Relaxed crystal structures

MnCo4Si3 (P4/mmm), relaxed in r2SCAN:
{"group": "P4/mmm", "cell": {"a": 3.915, "c": 5.594}, "sites": [["Mn", "1a", 0, 0, 0], ["Si", "1b", 0, 0, 0.5], ["Si", "1c", 0.5, 0.5, 0], ["Si", "1d", 0.5, 0.5, 0.5], ["Co", "4i", 0, 0.5, 0.2618]]}

Mn2Si5N8 (P21), relaxed in r2SCAN:
{"group": "P2_1", "cell": {"a": 5.634, "b": 9.269, "c": 6.767, "beta": 92.86}, "sites": [["Mn", "2a", 0.1814, 0, 0.0041], ["Mn", "2a", 0.2452, 0.3176, 0.9897], ["Si", "2a", 0.0042, 0.6613, 0.6428], ["Si", "2a", 0.2367, 0.4369, 0.4016], ["Si", "2a", 0.2579, 0.8796, 0.4255], ["Si", "2a", 0.2594, 0.6639, 0.055], ["Si", "2a", 0.4934, 0.1556, 0.3284], ["N", "2a", 0.0046, 0.3274, 0.4703], ["N", "2a", 0.0166, 0.6832, 0.8919], ["N", "2a", 0.1814, 0.4995, 0.1633], ["N", "2a", 0.2522, 0.067, 0.419], ["N", "2a", 0.2548, 0.5732, 0.5734], ["N", "2a", 0.2751, 0.8216, 0.1876], ["N", "2a", 0.4788, 0.148, 0.071], ["N", "2a", 0.4965, 0.3326, 0.4168]]}
